Relaxed structures: amorphous Mo45B40Si10W5

A learned potential made each cell by melting and quenching, and DFT then relaxed it at 0 K.

A cell of the glass, with its volume free (40 B, 45 Mo, 10 Si and 5 W atoms), relaxed in r2SCAN:
100
Lattice="10.5003 0 0 0 10.5003 0 0 0 10.5003" pbc="T T T"
Mo 2.992 9.867 0.026
B 3.753 7.738 0.062
B 4.951 4.188 0.163
Mo 10.487 2.896 0.439
B 5.401 7.265 0.424
B 8.805 1.239 0.533
B 9.666 10.299 0.498
B 8.589 4.773 0.622
Mo 9.081 7.148 0.856
B 10.284 5.217 1.03
B 6.879 7.947 1.046
B 1.04 8.439 1.046
B 0.863 10.183 0.966
Mo 7.486 2.85 1.256
B 1.451 4.832 1.254
Mo 6.511 5.62 1.298
Mo 2.327 1.622 1.439
B 2.673 7.88 1.428
Mo 3.75 5.845 1.517
Mo 7.664 9.977 1.742
Si 4.924 0.474 1.824
B 2.641 3.887 2.028
Mo 4.83 8.441 2.239
Mo 4.701 3.274 2.27
Mo 10.194 0.833 2.49
B 9.199 2.831 2.568
W 0.849 6.724 2.588
Mo 2.054 9.572 2.759
B 6.696 3.936 2.924
Si 9.886 8.842 2.893
Mo 0.715 3.504 3.025
W 8.752 4.992 2.97
B 2.894 7.422 3.1
Mo 7.571 7.714 3.311
Si 7.465 1.641 3.442
B 2.781 2.787 3.414
B 1.624 1.347 3.529
Mo 5.804 5.572 4.049
W 3.913 0.934 4.19
Mo 2.662 5.129 4.19
B 4.135 7.125 4.164
B 0.242 5.348 4.264
B 5.666 7.87 4.318
Mo 6.152 10.046 4.267
B 7.958 6.036 4.719
Mo 8.831 10.442 4.747
Mo 9.559 2.686 4.846
Si 4.386 3.374 4.967
Si 7.401 3.95 5.033
Mo 9.749 7.441 4.991
Mo 1.045 10.177 5.042
Mo 2.201 7.685 5.29
Mo 1.943 2.324 5.519
B 7.816 8.782 5.47
B 0.895 4.196 5.575
B 4.173 6.065 5.605
B 1.035 5.899 5.706
Mo 6.532 1.765 5.917
Mo 4.475 8.611 5.978
B 3.131 0.23 6.126
B 4.948 0.266 6.176
Mo 9.368 5.087 6.181
Mo 6.959 7.086 6.348
Si 10.236 1.156 6.578
W 5.651 4.557 6.843
B 8.261 0.786 6.896
B 1.128 8.817 7.046
Mo 2.755 5.013 7.066
Mo 3.967 2.137 7.237
B 4.548 6.637 7.162
Mo 9.289 9.052 7.231
Mo 6.724 9.775 7.369
Mo 8.213 3.02 7.499
Mo 0.644 6.827 7.634
B 8.85 6.766 7.609
B 7.707 5.379 7.736
Mo 1.674 0.279 7.767
Mo 0.65 3.209 7.831
B 5.39 7.95 7.974
B 5.951 2.632 8.139
Si 4.22 10.332 8.161
Mo 2.983 8.09 8.301
B 4.7 3.793 8.794
B 1.313 5.032 8.787
Mo 9.456 0.949 8.915
B 9.466 7.449 9.102
Mo 9.551 5.186 9.187
Mo 4.576 6.044 9.278
Mo 7.181 7.052 9.25
Si 2.549 1.817 9.355
Mo 6.879 4.235 9.466
Mo 0.443 9.053 9.515
B 8.77 3.006 9.652
Si 7.097 1.012 9.796
Si 8.314 9.225 9.763
B 0.983 0.747 10.018
Mo 5.657 9.325 9.974
Mo 4.901 1.949 10.19
Mo 2.764 4.021 10.155
W 1.52 6.603 10.319

A cell of the glass, with its volume free (40 B, 45 Mo, 10 Si and 5 W atoms), relaxed in r2SCAN:
100
Lattice="10.5663 0 0 0 10.5663 0 0 0 10.5663" pbc="T T T"
Mo 5.346 3.46 0.147
Mo 4.193 8.231 0.098
B 0.88 1.258 0.219
W 2.047 3.255 0.224
B 10.147 6.214 0.325
B 7.558 2.597 0.398
Mo 2.547 10.199 0.634
Mo 7.625 10.381 0.63
Mo 9.923 3.908 0.812
Si 3.819 1.741 1.194
Mo 10.338 10.014 1.338
B 10.323 7.704 1.37
B 1.43 8.424 1.63
Si 8.764 1.746 1.79
Mo 1.395 6.097 1.781
Si 4.48 6.342 1.858
Si 5.335 9.856 1.919
B 8.666 8.615 2.004
Mo 8.676 6.295 2.146
Mo 6.097 1.834 2.159
Mo 1.454 1.612 2.346
B 1.121 3.824 2.394
W 6.384 4.799 2.467
Mo 3.507 4.082 2.615
B 1.51 9.839 2.813
W 3.311 8.367 2.918
B 6.71 6.808 3.291
Mo 7.816 10.272 3.35
Mo 3.591 0.53 3.382
Si 8.603 4.232 3.435
B 2.855 6.107 3.463
B 8.067 7.97 3.54
Mo 10.556 8.025 3.537
Mo 10 2.393 3.776
B 5.842 0.822 4.033
Mo 0.324 5.215 4.013
Si 5.936 8.613 4.031
B 5.257 4.057 4.091
Si 1.825 3.202 4.397
Mo 4.792 6.299 4.548
B 1.934 9.286 4.499
Mo 10.533 10.529 4.573
Mo 7.007 2.794 4.749
Mo 7.791 6.089 5.087
B 8.6 1.192 5.171
B 4.638 0.774 5.334
Mo 2.092 7 5.388
Mo 4.045 2.991 5.487
Mo 8.787 8.603 5.609
Mo 3.974 9.166 5.615
Mo 2.181 0.846 5.654
B 0.43 8.575 5.657
B 5.719 4.538 5.813
Mo 6.606 10.308 5.943
Mo 9.273 4.182 6.092
Si 10.249 6.504 6.143
B 5.795 1.714 6.348
B 1.873 9.073 6.353
B 8.913 0.102 6.47
Mo 10.414 1.751 6.574
B 7.21 4.211 6.697
B 4.412 7.256 6.682
Mo 1.436 3.939 6.766
B 7.171 8.026 6.951
B 1.38 6.161 7.232
Mo 7.955 2.007 7.278
Mo 3.625 5.263 7.311
Mo 4.125 0.867 7.535
Mo 6.209 6.072 7.489
Mo 0.181 9.885 7.566
B 2.443 10.047 7.623
B 3.231 2.97 7.669
Mo 5.512 3.196 7.948
B 6.229 0.835 8.012
Si 9.267 7.897 8.014
W 2.774 7.857 8.098
Mo 5.33 8.879 8.056
Mo 7.84 9.94 8.405
Mo 1.682 1.501 8.632
Si 10.288 3.297 8.553
Mo 10.098 5.719 8.644
B 7.137 7.687 8.715
B 1.73 5.97 8.807
B 5.133 5.083 9.141
B 3.458 9.821 9.089
B 3.712 3.933 9.154
Mo 7.848 3.977 9.187
B 7.085 1.672 9.412
B 3.771 2.227 9.4
B 9.746 9.583 9.625
Mo 9.412 1.346 9.77
B 0.693 10.365 9.823
Mo 5.252 0.419 10.01
Mo 0.909 7.987 10.059
B 6.445 8.704 10.059
W 3.289 5.773 10.234
B 1.033 5.346 10.259
Mo 6.327 6.375 10.423
Mo 8.601 7.904 10.436
B 8.51 5.611 10.523

A cell of the glass, with its volume free (40 B, 45 Mo, 10 Si and 5 W atoms), relaxed in r2SCAN:
100
Lattice="10.4999 0 0 0 10.4999 0 0 0 10.4999" pbc="T T T"
Si 4.811 7.585 0.142
Si 7.04 6.397 0.17
Mo 9.417 5.364 0.421
B 6.972 0.529 0.546
B 10.41 7.532 0.486
Mo 2.303 7.801 0.913
B 7.851 2.049 1.021
Mo 9.167 0.257 1.209
B 2.147 1.765 1.32
Mo 1.456 3.822 1.383
Mo 7.189 4.111 1.444
B 4.021 6.397 1.549
B 0.407 1.772 1.627
B 2.469 5.681 1.572
W 5.52 1.839 1.735
Mo 4.721 9.604 1.684
Mo 8.506 7.875 1.804
Mo 4.301 4.285 1.971
Mo 1.478 10.266 2.045
B 0.137 8.456 2.076
B 6.929 10.367 2.199
B 3.413 1.111 2.334
W 0.383 6.146 2.373
B 8.608 5.608 2.561
Mo 6.087 6.557 2.637
Mo 9.745 3.436 2.786
B 3.069 8.579 2.753
B 10.159 1.07 3.133
B 1.461 8.251 3.195
B 6.558 8.887 3.157
Mo 7.712 1.946 3.415
B 4.039 2.343 3.378
B 7.837 4.456 3.618
Mo 3.071 6.284 3.606
Mo 1.727 2.069 3.686
Mo 8.502 9.94 3.84
B 3.282 3.815 4.011
B 7.75 7.857 4.049
Si 4.65 8.351 3.958
Mo 5.728 3.829 4.142
Mo 5.665 0.403 4.181
B 9.423 5.249 4.181
W 10.07 7.525 4.42
Mo 2.899 10.099 4.385
B 9.707 1.762 4.679
Mo 0.965 4.553 4.822
B 1.625 8.334 4.977
Si 5.216 6.321 5.104
Mo 0.339 10.278 5.148
Mo 7.57 6.022 5.283
B 1.515 6.659 5.394
B 6.421 2.154 5.53
Mo 4.032 1.972 5.596
Mo 8.456 3.442 5.649
Mo 6.338 8.728 5.742
B 1.985 1.197 5.809
B 2.02 2.955 5.896
B 4.387 9.905 6.033
Mo 8.04 0.734 6.146
Mo 3.602 4.779 6.056
Mo 3.418 7.686 6.244
B 6.035 4.649 6.437
W 8.816 8.57 6.498
Mo 9.9 5.785 6.732
Mo 0.116 1.804 6.917
B 1.734 5.989 6.915
Mo 0.801 8.102 7.069
B 6.815 2.693 7.194
B 7.745 6.695 7.339
Mo 2.476 10.191 7.349
Mo 5.55 0.776 7.452
B 0.033 10.153 7.485
B 9.663 3.703 7.585
B 7.196 9.773 7.675
Si 2.844 1.988 7.939
B 8.468 2.356 7.86
Mo 1.502 4.038 7.916
B 3.137 5.944 7.942
B 7.041 8.102 7.95
Si 4.955 8.973 7.93
Mo 4.779 3.647 7.999
Mo 7.635 4.616 8.207
Mo 5.384 6.54 8.403
Mo 8.943 0.211 8.832
B 9.961 4.846 8.827
Si 2.922 7.965 8.857
Mo 8.923 7.328 9.114
Mo 0.954 6.437 9.18
W 6.699 2.313 9.538
Mo 0.663 9.251 9.579
Mo 1.092 1.459 9.829
B 0.763 4.286 9.945
Mo 6.885 9.059 9.935
Si 5.066 0.45 9.998
Mo 9.399 2.836 9.978
Mo 3.219 5.343 10.042
Si 5.543 4.484 10.185
Mo 3.598 2.616 10.33
B 9.117 9.001 10.448
Si 2.832 10.262 10.366

A cell of the glass, with its volume free (40 B, 45 Mo, 10 Si and 5 W atoms), relaxed in r2SCAN:
100
Lattice="10.5127 0 0 0 10.5127 0 0 0 10.5127" pbc="T T T"
Mo 9.269 9.737 0.248
Mo 5.679 7.992 0.398
Si 6.35 0.009 0.541
Mo 5.078 4.931 0.506
Mo 3.002 7.179 0.503
Mo 3.742 10.021 0.611
B 1.419 3.294 0.681
Mo 9.155 3.424 0.987
Mo 0.858 5.304 1.071
B 8.898 1.186 1.181
B 6.862 3.585 1.162
Mo 7.425 5.803 1.21
Mo 0.74 1.374 1.312
Si 1.318 9.354 1.4
B 5.358 2.87 1.727
B 4.871 1.187 1.824
B 7.678 9.079 1.765
W 3.16 3.012 1.944
B 1.262 7.318 1.952
Mo 9.416 7.555 2.045
B 5.305 6.564 2.106
B 4.25 8.037 2.271
B 9.366 5.161 2.416
B 6.938 7.579 2.442
Mo 7.24 1.894 2.533
B 9.546 2.034 2.587
B 7.845 4.152 2.758
Mo 3.117 5.929 2.875
Mo 5.815 9.71 2.858
Mo 9.349 10.354 3.037
B 1.009 0.181 3.14
Mo 3.188 0.154 3.062
B 1.755 1.778 3.306
Mo 0.537 3.577 3.323
Mo 5.559 4.501 3.251
Mo 0.523 6.111 3.798
B 3.733 8.672 3.849
Mo 1.097 8.644 3.873
Mo 8.001 5.999 4.032
Si 7.888 8.528 3.998
W 5.049 1.801 4.063
Mo 5.492 7.256 4.233
Si 9.415 2.046 4.58
B 4.142 5.282 4.819
Mo 2.934 3.021 4.866
B 9.484 4.309 4.868
Mo 7.335 3.348 5.039
B 2.301 5.186 4.969
Mo 7.35 0.358 5.21
Mo 1.104 0.838 5.296
B 5.025 3.755 5.291
Mo 2.89 7.291 5.529
Si 9.684 9.777 5.483
Mo 4.757 9.879 5.531
Si 10.412 7.456 5.794
B 3.462 1.047 5.966
B 8.49 5.172 6.056
B 1.316 9.032 6.061
Mo 6.138 5.336 6.345
Mo 7.863 7.68 6.432
Mo 0.423 5.112 6.5
B 7.687 1.987 6.768
Si 0.396 2.67 6.833
Si 5.16 7.712 6.776
B 6.522 9.517 6.847
Mo 5.454 2.187 6.916
Mo 3.513 4.73 6.91
B 8.269 9.806 6.977
Mo 2.689 9.84 7.519
B 7.08 0.577 7.578
B 8.894 5.93 7.568
Mo 2.732 2.101 7.82
W 10.344 8.998 7.769
W 8.192 3.796 7.874
B 1.699 4.152 7.921
Mo 9.338 1.028 7.961
B 10.51 6.685 8.127
Mo 2.254 7.03 8.095
Mo 5.139 10.325 8.539
Si 5.522 4.049 8.603
B 8.939 7.428 8.628
B 5.55 8.138 8.735
Si 4.4 6.278 8.937
Mo 6.862 6.351 8.878
Mo 7.531 9.187 8.975
B 0.948 5.472 9.071
B 3.898 8.434 9.226
Mo 0.321 3.178 9.307
B 3.199 0.721 9.4
Mo 1.114 0.155 9.515
B 2.244 8.763 9.566
Mo 7.475 1.772 9.795
Mo 2.84 4.436 9.772
W 9.303 5.498 9.78
B 7.335 4.198 10.01
B 9.659 1.421 10.133
Mo 4.694 2.115 10.137
B 2.399 2.14 10.215
Mo 0.388 7.686 10.172
B 8.382 7.527 10.37

A cell of the glass, with its volume free (40 B, 45 Mo, 10 Si and 5 W atoms), relaxed in r2SCAN:
100
Lattice="10.5244 0 0 0 10.5244 0 0 0 10.5244" pbc="T T T"
Si 3.832 0.679 0.012
B 9.628 0.612 0.067
Mo 7.049 3.545 0.248
B 5.159 4.912 0.16
Mo 2.912 5.272 0.25
Mo 9.974 2.752 0.408
B 0.843 8.43 0.607
Mo 1.163 0.284 0.894
B 8.052 1.582 1.08
B 2.189 7.243 1.116
B 6.617 8.784 1.132
B 1.068 4.224 1.314
W 7.886 6.691 1.323
Mo 5.094 6.944 1.291
W 9.173 9.162 1.268
Si 5.575 1.846 1.616
Mo 0.215 6.491 1.628
Si 9.126 4.56 1.693
B 9.529 0.873 1.868
B 1.131 2.434 1.898
Mo 4.576 9.683 1.906
B 2.551 3.624 1.985
B 7.148 4.473 2.33
Mo 3.122 1.499 2.424
Mo 4.806 4.106 2.356
Mo 7.174 0.135 2.663
Mo 1.876 8.823 2.727
Mo 2.689 5.825 2.896
B 6.383 5.854 2.989
B 9.278 7.72 3.046
Mo 8.5 2.642 3.079
B 3.879 7.88 3.147
Mo 6.939 8.097 3.287
Mo 0.448 4.038 3.492
B 4.85 6.473 3.575
Mo 0.689 1.004 3.724
B 2.816 3.483 3.752
B 5.462 9.712 3.849
Si 9.279 9.839 3.811
Mo 8.634 5.654 3.851
Si 0.544 7.001 4.081
Mo 5.285 1.406 4.174
Si 6.556 3.742 4.199
B 2.886 1.73 4.598
B 5.018 8.052 4.643
Mo 3.451 9.81 4.681
B 9.986 2.363 4.823
B 2.098 4.84 4.958
Mo 7.916 1.31 5.31
Mo 6.307 6.136 5.347
Mo 3.154 6.913 5.274
Mo 8.913 7.861 5.291
Mo 4.177 4.085 5.358
W 6.529 9.457 5.69
Mo 1.396 2.929 5.891
Mo 8.769 3.85 5.881
Si 1.68 0.356 6.057
Mo 0.269 5.715 6.176
W 1.125 8.402 6.225
B 8.439 5.99 6.335
Mo 9.527 10.19 6.438
B 5.962 0.848 6.52
Mo 6.284 3.058 6.544
B 9.767 1.969 6.616
Mo 3.838 1.639 6.659
Si 5.107 7.671 6.839
B 7.365 7.302 6.868
B 4.9 5.492 7.038
B 7.863 8.822 7.218
Mo 2.58 5.38 7.439
B 0.316 1.199 7.707
B 9.262 5.108 7.677
Si 2.931 8.239 7.839
B 2.593 3.153 7.939
Mo 9.446 7.379 7.933
W 7.012 5.373 8.072
Mo 5.04 9.695 8.189
Mo 0.22 3.493 8.261
B 8.609 9.651 8.329
Si 5.738 1.572 8.547
Mo 2.281 0.166 8.57
B 6.929 3.2 8.585
B 8.527 3.773 8.631
Mo 8.648 1.526 8.657
Mo 4.593 3.896 8.657
B 3.597 1.959 8.819
Mo 4.675 6.744 9.148
Mo 1.218 6.745 9.244
Mo 0.069 9.475 9.228
B 0.443 1.37 9.424
Mo 7.315 8.083 9.558
Mo 9.162 5.486 9.888
B 8.508 10.099 9.861
B 0.77 4.711 10.192
B 6.558 5.891 10.211
Mo 2.191 2.763 10.276
B 9.791 7.571 10.302
Mo 2.998 8.758 10.342
B 5.292 8.806 10.33
Mo 6.538 0.251 10.488

A cell of the glass, with its volume free (40 B, 45 Mo, 10 Si and 5 W atoms), relaxed in r2SCAN:
100
Lattice="10.5372 0 0 0 10.5372 0 0 0 10.5372" pbc="T T T"
Mo 6.529 2.858 0.108
B 5.756 9.677 0.149
Mo 3.4 8.992 0.193
B 2.339 4.768 0.264
Mo 6.92 7.5 0.303
Mo 9.356 6.086 0.851
Mo 2.377 2.63 1.076
Mo 7.895 10.072 1.067
B 4.548 2.8 1.2
Si 6.904 5.321 1.419
B 2.848 6.943 1.491
Si 3.877 4.783 1.648
B 9.947 9.603 1.61
Mo 5.261 0.684 1.689
Mo 10.41 1.263 1.765
B 5.963 9.031 1.821
B 9.019 8.078 1.92
Mo 0.889 8.013 1.957
Mo 4.949 6.948 2.198
B 0.429 3.22 2.337
Mo 8.791 3.922 2.342
Mo 1.414 5.153 2.333
B 3.267 8.461 2.335
Si 7.732 1.634 2.443
Mo 2.514 10.524 2.587
B 3.82 2.165 2.667
Mo 5.844 3.439 2.838
B 0.487 9.924 2.883
B 6.786 10.122 3.028
Mo 7.301 7.881 3.322
Mo 9.773 6.512 3.645
Mo 8.967 10.072 3.626
B 4.088 0.886 3.839
B 0.044 4.092 3.819
Mo 1.921 2.48 3.88
Mo 4.859 9.232 3.876
W 2.513 7.274 4.04
B 0.641 0.619 4.111
Mo 3.921 4.94 4.22
Mo 6.816 5.498 4.196
B 7.513 3.324 4.315
W 9.461 2.133 4.402
B 4.277 2.58 4.389
B 4.932 6.942 4.486
Mo 6.391 1.271 4.559
B 6.987 9.56 4.768
W 0.772 9.11 5.087
Mo 1.467 4.862 5.289
B 9.927 0.271 5.494
Mo 9.102 4.529 5.538
B 8.208 6.637 5.526
B 3.133 3.205 5.7
Si 3.214 9.092 5.663
B 7.759 2.656 5.876
B 5.17 5.789 5.939
Mo 5.62 3.541 5.997
Si 10.438 6.773 5.989
W 8.759 8.797 6.036
Mo 3.785 1.014 6.098
Mo 6.279 7.739 6.131
Mo 0.91 1.657 6.376
B 7.052 5.477 6.441
Si 6.085 10.382 6.568
Mo 2.428 7.138 6.904
Mo 8.543 1.023 7.068
B 10.43 10.177 7.052
Mo 3.398 4.815 7.246
B 4.703 6.647 7.426
B 4.154 2.695 7.588
Mo 0.371 5.014 7.817
Mo 4.388 8.92 7.826
Mo 2.107 10.181 7.796
Mo 7.724 3.767 7.949
W 8.183 6.669 8.039
Mo 0.319 8.124 7.999
B 9.129 9.532 8.113
Si 10.025 2.707 8.16
B 5.736 2.755 8.295
B 6.015 7.366 8.504
B 6.82 1.454 8.669
Mo 2.093 2.398 8.664
Mo 7.057 9.548 8.705
B 2.433 8.168 8.899
Mo 4.558 0.994 9.134
B 2.134 4.762 9.12
Mo 10.37 0.407 9.286
B 9.124 4.995 9.317
B 9.993 6.456 9.271
Si 6.333 5.267 9.498
Mo 4.103 6.454 9.608
Mo 4.127 3.715 9.728
B 5.274 8.395 9.696
B 1.253 9.076 9.903
B 6.55 0.65 10.196
Mo 1.377 6.672 10.219
Mo 9.548 8.462 10.249
Si 2.005 0.483 10.491
Si 8.835 1.97 10.476
Mo 0.219 3.756 10.514
B 8.441 4.03 10.494
